Relaxed point defects in GeAl2O5 (C2/c)

Each is one defect in a periodic cell, named by the atoms that it adds and removes. Nearby atoms may have rearranged, and its site needn't be the most stable one. Unless it was free, the lattice is the bulk crystal's, which may come from another functional.

One interstitial F atom (Al24FGe12O60, charge -1), loosely relaxed in r2SCAN:
97
Lattice="-9.4911 0 0.0928 -2.3057 7.2458 -6.2685 -2.3057 -7.2458 -6.2685" pbc="T T T"
O -12.685 -0.736 -11.497
Al -8.651 0.028 -11.093
O -9.98 -1.449 -10.917
O -5.224 0.952 -10.948
Al -11.279 0.051 -10.72
O -7.221 -0.738 -10.352
O -11.999 1.669 -10.288
O -4.898 -1.629 -9.721
O -9.679 0.785 -9.675
O -5.021 3.127 -9.654
Ge -5.834 -0.008 -9.366
Ge -10.584 2.435 -9.357
Ge -10.586 -2.405 -9.317
O -6.704 -3.163 -9.044
O -11.5 -0.771 -9
O -6.787 1.603 -9.026
O -9.12 -1.61 -8.497
O -4.415 -4.085 -8.422
O -4.422 0.743 -8.408
O -9.16 3.143 -8.395
Al -9.855 -4.928 -7.952
Al -5.154 -2.461 -7.993
Al -5.12 2.366 -7.96
Al -9.849 4.777 -7.974
Al -9.853 -0.033 -7.948
O -6.414 -0.949 -7.801
O -11.173 1.452 -7.757
O -6.452 3.864 -7.781
Al -3.017 -4.884 -7.651
O -11.234 -3.402 -7.745
Al -2.987 4.778 -7.684
Al -3.013 -0.06 -7.637
Al -7.771 2.364 -7.601
Al -7.85 -2.502 -7.543
O -8.263 -4.328 -7.434
O -3.732 -1.684 -7.221
O -8.44 0.736 -7.151
O -3.693 3.161 -7.239
O -8.455 5.556 -7.162
O -10.881 -5.588 -6.487
O -6.142 -3.194 -6.545
F -9.345 -2.703 -6.458
O -10.923 -0.771 -6.518
O -6.106 1.676 -6.535
O -10.863 4.054 -6.516
O -6.121 6.446 -6.538
Ge -7.007 -4.858 -6.24
Ge -2.364 -2.441 -6.229
Ge -6.961 0.042 -6.217
Ge -11.776 2.422 -6.179
Ge -7.052 4.824 -6.21
O -7.945 -6.493 -5.887
O -3.292 -4.092 -5.934
O -3.207 0.806 -5.933
O -7.961 3.186 -5.879
O -3.201 5.595 -5.943
O -7.746 -1.517 -5.775
O -5.541 -0.683 -5.263
O -5.647 -5.586 -5.239
O -10.37 1.678 -5.219
O -5.641 4.093 -5.242
O -10.701 -3.133 -4.873
Al -6.321 -2.289 -4.826
Al -11.074 0.05 -4.798
Al -6.335 2.479 -4.795
Al -11.08 4.881 -4.794
Al -11.159 -4.835 -4.725
O -7.709 -3.865 -4.699
Al -9.064 -2.41 -4.663
O -2.964 -1.404 -4.677
O -2.901 3.387 -4.693
O -7.62 0.999 -4.628
Al -4.269 -4.781 -4.46
Al -4.184 0.082 -4.462
Al -4.219 4.883 -4.492
Al -8.968 2.462 -4.434
O -4.953 -3.144 -4.056
O -9.641 -0.758 -4.085
O -4.92 1.694 -4.031
O -9.676 4.092 -4.019
O -2.589 0.775 -3.452
O -7.377 3.2 -3.383
O -7.261 -1.623 -3.344
Ge -3.532 -2.42 -3.108
Ge -8.243 -0.044 -3.098
Ge -3.513 2.423 -3.086
O -9.142 -3.174 -2.748
O -4.418 -0.775 -2.75
O -9.173 1.612 -2.729
O -2.108 -1.693 -2.166
O -6.875 0.688 -2.097
Al -2.803 -0.068 -1.719
O -8.889 -0.978 -1.499
O -4.035 1.387 -1.519
Al -5.447 -0.066 -1.335
O -1.389 0.723 -0.96
Ge -9.48 -0.011 0.082

One interstitial F atom (Al24FGe12O60, charge +1), loosely relaxed in r2SCAN:
97
Lattice="-9.4911 0 0.0928 -2.3057 7.2458 -6.2685 -2.3057 -7.2458 -6.2685" pbc="T T T"
O -12.687 -0.769 -11.477
Al -8.639 0.033 -11.077
O -9.964 -1.464 -10.892
O -5.211 0.94 -10.941
Al -11.281 0.028 -10.717
O -7.232 -0.758 -10.289
O -11.984 1.648 -10.286
O -4.917 -1.664 -9.682
O -9.697 0.734 -9.672
O -4.874 3.159 -9.694
Ge -5.811 -0.021 -9.377
Ge -10.592 -2.454 -9.321
Ge -10.587 2.372 -9.296
O -6.72 -3.218 -9.028
O -11.501 -0.814 -8.987
O -6.723 1.625 -9.018
O -11.515 4.008 -8.955
O -4.419 -4.128 -8.392
O -9.175 -1.721 -8.377
O -4.438 0.693 -8.382
O -9.163 3.21 -8.429
Al -5.117 -2.512 -7.965
Al -9.931 -0.111 -7.975
Al -5.07 2.352 -8.01
Al -9.866 -4.926 -7.937
Al -9.873 4.784 -7.91
O -11.277 1.424 -7.759
O -6.388 3.869 -7.781
O -11.197 -3.419 -7.741
Al -7.767 -2.544 -7.672
O -6.446 -1.006 -7.732
Al -7.699 2.536 -7.66
Al -3 -4.916 -7.646
Al -3.027 -0.092 -7.621
Al -3.007 4.749 -7.608
O -8.817 1.197 -7.323
O -8.452 -4.143 -7.183
O -3.737 -1.714 -7.189
O -3.72 3.138 -7.174
O -8.434 5.544 -7.171
O -8.527 -0.007 -6.583
O -6.118 1.664 -6.56
O -10.875 -5.638 -6.501
O -6.168 -3.197 -6.506
O -10.939 -0.811 -6.518
O -10.878 4.026 -6.49
O -6.112 6.456 -6.521
Ge -2.314 -2.457 -6.258
Ge -7.057 -4.87 -6.205
Ge -6.765 0.047 -6.175
Ge -2.306 2.381 -6.248
Ge -7.029 4.841 -6.175
Ge -11.776 7.215 -6.171
O -7.956 -6.502 -5.887
O -3.212 -4.095 -5.918
O -3.232 0.742 -5.902
O -7.92 3.206 -5.87
O -3.202 5.585 -5.908
F -8.073 -1.931 -5.844
O -5.64 -5.589 -5.241
O -10.394 -3.187 -5.208
O -5.611 -0.856 -5.185
O -10.388 1.646 -5.201
O -5.621 4.091 -5.227
Al -11.075 -4.815 -4.788
Al -11.062 0.014 -4.787
Al -6.32 2.49 -4.765
Al -11.077 4.852 -4.772
Al -6.298 -2.51 -4.718
O -2.894 -1.481 -4.665
O -2.899 3.359 -4.663
O -7.663 -3.92 -4.607
O -7.543 0.985 -4.597
Al -4.206 -4.833 -4.492
Al -8.964 2.441 -4.46
Al -4.208 4.866 -4.477
Al -4.179 0.016 -4.433
Al -9.031 -2.46 -4.339
O -4.911 1.645 -4.052
O -4.873 -3.218 -4.012
O -9.637 -0.774 -4.044
O -9.673 4.057 -4.014
O -7.379 -1.687 -3.426
O -2.593 0.736 -3.425
O -7.349 3.178 -3.367
Ge -3.464 -2.439 -3.093
Ge -8.247 -0.018 -3.075
Ge -3.496 2.38 -3.099
O -4.41 -0.813 -2.75
O -9.166 1.607 -2.737
O -2.081 -1.694 -2.134
O -6.853 0.695 -2.092
Al -2.796 -0.077 -1.693
O -8.862 -1.002 -1.483
O -4.117 1.419 -1.517
Al -5.439 -0.075 -1.328
O -1.387 0.708 -0.939

One interstitial F atom (Al24FGe12O60, charge +3), loosely relaxed in r2SCAN:
97
Lattice="-9.4911 0 0.0928 -2.3057 7.2458 -6.2685 -2.3057 -7.2458 -6.2685" pbc="T T T"
O -12.71 -0.754 -11.494
Al -8.671 0.036 -11.084
O -9.985 -1.466 -10.879
O -5.216 0.956 -10.945
Al -11.307 0.008 -10.726
O -7.272 -0.785 -10.336
O -11.996 1.624 -10.235
O -4.917 -1.647 -9.734
O -4.915 3.167 -9.727
O -9.62 0.748 -9.585
Ge -5.872 -0.031 -9.495
Ge -10.577 -2.445 -9.321
Ge -10.563 2.364 -9.306
O -6.736 -3.196 -9.039
O -11.482 -0.804 -8.991
O -6.734 1.602 -9.02
O -11.484 3.998 -8.959
O -4.431 -4.139 -8.432
O -9.163 3.109 -8.354
O -9.16 -1.699 -8.331
O -4.493 0.661 -8.289
Al -5.134 -2.544 -8.067
Al -9.88 -4.931 -7.951
Al -5.114 2.475 -8.044
Al -9.875 -0.1 -7.926
Al -9.866 4.725 -7.922
O -6.382 -0.978 -7.816
O -6.438 3.855 -7.8
O -11.233 -3.377 -7.746
Al -2.899 -0.085 -7.685
O -11.215 1.403 -7.714
Al -3.027 -4.912 -7.647
Al -7.771 -2.555 -7.624
Al -7.712 2.407 -7.604
Al -3.014 4.766 -7.641
O -8.46 -4.171 -7.201
O -3.827 -1.618 -7.194
O -3.707 3.144 -7.233
O -8.479 5.542 -7.16
O -8.576 0.873 -6.994
Ge -5.389 0.036 -6.688
O -6.01 1.712 -6.56
O -10.893 -5.63 -6.51
O -6.189 -3.157 -6.544
O -10.942 -0.787 -6.486
O -10.885 4.012 -6.481
O -6.155 6.453 -6.514
Ge -2.347 2.407 -6.255
Ge -2.307 7.219 -6.274
Ge -7.066 -4.865 -6.203
Ge -2.335 -2.456 -6.239
Ge -7.069 4.834 -6.193
O -3.461 0.709 -5.987
O -7.98 -6.497 -5.856
O -3.253 -4.068 -5.946
F -8.171 -1.963 -5.911
O -7.905 0.224 -5.917
O -7.945 3.174 -5.88
O -3.221 5.583 -5.933
O -5.653 -5.587 -5.25
O -5.659 4.088 -5.259
O -10.419 -3.196 -5.205
O -5.563 -0.777 -5.152
O -10.488 1.621 -5.184
Al -11.071 -4.823 -4.791
Al -6.331 -2.423 -4.786
Al -6.345 2.489 -4.826
Al -11.098 4.871 -4.803
O -2.907 -1.468 -4.662
Al -11.077 -0.03 -4.719
O -7.788 1.041 -4.71
O -2.959 3.346 -4.685
O -7.661 -3.919 -4.612
Al -4.246 -4.789 -4.506
Al -4.244 4.845 -4.526
Al -9.026 -2.483 -4.37
Al -9.081 2.494 -4.445
Al -4.191 0.025 -4.283
O -4.921 -3.178 -4.041
O -9.661 -0.807 -4.028
O -4.973 1.649 -4.027
O -9.707 4.098 -4.003
O -7.39 -1.679 -3.447
O -2.645 0.731 -3.437
O -7.388 3.151 -3.389
Ge -3.52 -2.432 -3.093
Ge -3.553 2.388 -3.092
Ge -8.332 -0.075 -3.004
O -4.443 -0.824 -2.699
O -9.206 1.597 -2.738
O -6.887 0.689 -2.162
O -2.117 -1.698 -2.143
Al -2.83 -0.087 -1.651
O -8.886 -1.021 -1.474
O -4.14 1.418 -1.512
Al -5.488 -0.073 -1.31
O -1.406 0.709 -0.94

One interstitial F atom (Al24FGe12O60, atomic moments summing to 0.9 μB), loosely relaxed in r2SCAN:
97
Lattice="-9.4911 0 0.0928 -2.3057 7.2458 -6.2685 -2.3057 -7.2458 -6.2685" pbc="T T T"
O -12.677 -0.72 -11.5
Al -8.635 0.036 -11.099
O -5.216 0.969 -10.954
O -9.965 -1.438 -10.903
Al -11.27 0.067 -10.724
O -7.224 -0.746 -10.34
O -11.97 1.706 -10.302
O -4.883 -1.612 -9.731
O -9.656 0.769 -9.667
O -4.996 3.155 -9.671
Ge -5.827 0.004 -9.379
Ge -10.59 -2.408 -9.318
Ge -10.543 2.418 -9.343
O -6.674 -3.153 -9.08
O -11.484 -0.762 -8.994
O -6.774 1.616 -9.033
O -4.4 -4.085 -8.438
O -9.166 -1.69 -8.362
O -4.426 0.758 -8.424
O -9.155 3.15 -8.368
Al -5.112 -2.46 -8.034
Al -5.127 2.372 -7.961
Al -9.852 4.783 -7.961
Al -9.854 -4.889 -7.945
Al -9.865 -0.058 -7.934
O -6.43 -0.959 -7.81
O -11.173 1.444 -7.757
O -6.449 3.866 -7.784
Al -3.01 -4.878 -7.651
O -11.233 -3.367 -7.734
Al -3.017 -0.025 -7.66
Al -2.997 4.784 -7.678
Al -7.716 -2.453 -7.641
Al -7.762 2.36 -7.593
O -8.21 -4.233 -7.489
O -3.746 -1.642 -7.24
O -8.459 0.732 -7.163
O -3.697 3.163 -7.239
O -8.456 5.572 -7.17
O -6.103 -3.18 -6.566
O -10.882 -5.578 -6.491
O -10.897 -0.8 -6.49
O -6.134 1.652 -6.544
O -10.87 4.064 -6.52
O -6.128 6.46 -6.546
Ge -6.96 -4.845 -6.239
Ge -2.413 -2.394 -6.247
Ge -7.035 0.012 -6.217
Ge -11.779 2.426 -6.183
Ge -7.054 4.831 -6.212
F -9.415 -3.45 -6.123
O -7.94 -6.452 -5.896
O -3.26 -4.062 -5.933
O -7.908 -1.623 -5.894
O -3.212 0.797 -5.945
O -7.961 3.191 -5.878
O -3.202 5.61 -5.95
O -5.605 -5.596 -5.26
O -5.632 -0.714 -5.261
O -5.641 4.096 -5.256
O -10.378 1.682 -5.222
O -10.724 -3 -4.814
Al -6.335 -2.345 -4.842
Al -11.085 0.058 -4.79
Al -6.343 2.477 -4.817
Al -11.072 4.896 -4.804
Al -11.137 -4.807 -4.736
O -3.006 -1.394 -4.688
O -2.897 3.392 -4.705
O -7.578 -3.882 -4.649
O -7.645 0.984 -4.636
Al -4.249 -4.776 -4.459
Al -8.993 -2.379 -4.503
Al -4.233 0.071 -4.489
Al -4.215 4.887 -4.525
Al -8.978 2.473 -4.441
O -4.947 -3.146 -4.055
O -4.925 1.696 -4.051
O -9.654 -0.727 -4.049
O -9.677 4.104 -4.022
O -2.599 0.778 -3.455
O -7.339 -1.636 -3.402
O -7.379 3.203 -3.391
Ge -3.553 -2.405 -3.097
Ge -8.259 -0.006 -3.076
Ge -3.497 2.42 -3.118
O -4.44 -0.763 -2.759
O -9.144 -3.191 -2.747
O -9.171 1.642 -2.722
O -2.113 -1.684 -2.175
O -6.869 0.72 -2.097
Al -2.802 -0.055 -1.726
O -8.878 -0.971 -1.497
O -4.048 1.415 -1.531
Al -5.445 -0.049 -1.334
O -1.387 0.732 -0.965
Ge -9.477 0.004 0.082

One interstitial F atom (Al24FGe12O60, charge +2, atomic moments summing to 0.9 μB), loosely relaxed in r2SCAN:
97
Lattice="-9.4911 0 0.0928 -2.3057 7.2458 -6.2685 -2.3057 -7.2458 -6.2685" pbc="T T T"
O -12.7 -0.769 -11.483
Al -8.642 0.032 -11.086
O -9.97 -1.47 -10.886
O -5.218 0.947 -10.95
Al -11.297 0.03 -10.744
O -7.239 -0.755 -10.285
O -11.998 1.646 -10.29
O -4.926 -1.657 -9.675
O -9.703 0.746 -9.679
O -4.87 3.167 -9.702
Ge -5.807 -0.008 -9.41
Ge -10.595 -2.452 -9.321
Ge -10.611 2.379 -9.314
O -6.726 -3.211 -9.026
O -11.533 -0.816 -9
O -6.722 1.633 -9.021
O -11.519 4.006 -8.956
O -4.419 -4.129 -8.398
O -4.458 0.694 -8.377
O -9.185 3.167 -8.4
O -9.184 -1.679 -8.338
Al -10.056 -0.112 -8.055
Al -5.112 -2.524 -7.969
Al -5.061 2.369 -8.025
Al -9.869 -4.928 -7.933
Al -9.878 4.768 -7.904
O -11.259 1.418 -7.76
O -6.39 3.864 -7.78
O -11.196 -3.41 -7.746
Al -7.778 -2.548 -7.667
O -6.48 -0.988 -7.73
Al -7.695 2.537 -7.69
Al -3.006 -4.916 -7.646
Al -3.059 -0.084 -7.609
Al -3.013 4.748 -7.603
O -8.701 0.977 -7.417
O -8.458 -4.14 -7.18
O -3.743 -1.707 -7.183
O -3.714 3.132 -7.176
O -8.439 5.532 -7.17
O -10.88 -5.638 -6.506
O -6.17 -3.196 -6.512
O -10.923 -0.796 -6.526
O -6.082 1.676 -6.55
O -10.885 4.026 -6.486
O -6.12 6.449 -6.519
O -8.443 0.162 -6.364
Ge -2.311 -2.451 -6.26
Ge -7.057 -4.875 -6.214
Ge -6.596 0.027 -6.205
Ge -2.308 2.388 -6.241
Ge -7.036 4.832 -6.181
Ge -11.786 7.216 -6.172
O -7.964 -6.505 -5.893
O -3.21 -4.088 -5.924
O -3.229 0.745 -5.9
O -7.936 3.153 -5.893
O -3.213 5.586 -5.905
F -8.047 -1.898 -5.847
O -5.645 -5.586 -5.242
O -10.386 -3.18 -5.221
O -5.557 -0.879 -5.154
O -10.366 1.642 -5.229
O -5.634 4.093 -5.23
Al -11.079 -4.805 -4.801
Al -11.059 0.018 -4.788
Al -6.315 2.5 -4.766
Al -11.087 4.857 -4.771
Al -6.308 -2.522 -4.714
O -2.881 -1.477 -4.666
O -2.902 3.359 -4.66
O -7.665 -3.915 -4.61
O -7.54 0.969 -4.57
Al -4.21 -4.823 -4.505
Al -4.219 4.87 -4.479
Al -4.147 0.022 -4.4
Al -8.978 2.458 -4.436
Al -9.033 -2.456 -4.34
O -9.634 -0.771 -4.052
O -4.918 1.643 -4.051
O -4.879 -3.219 -4.002
O -9.68 4.066 -4.014
O -7.381 -1.697 -3.416
O -2.587 0.742 -3.428
O -7.353 3.182 -3.37
Ge -3.46 -2.438 -3.097
Ge -3.502 2.382 -3.096
Ge -8.268 -0.04 -3.041
O -4.399 -0.813 -2.739
O -9.171 1.605 -2.735
O -2.081 -1.695 -2.133
O -6.856 0.692 -2.103
Al -2.798 -0.082 -1.687
O -8.871 -1.007 -1.478
O -4.121 1.42 -1.52
Al -5.44 -0.081 -1.33
O -1.392 0.71 -0.938
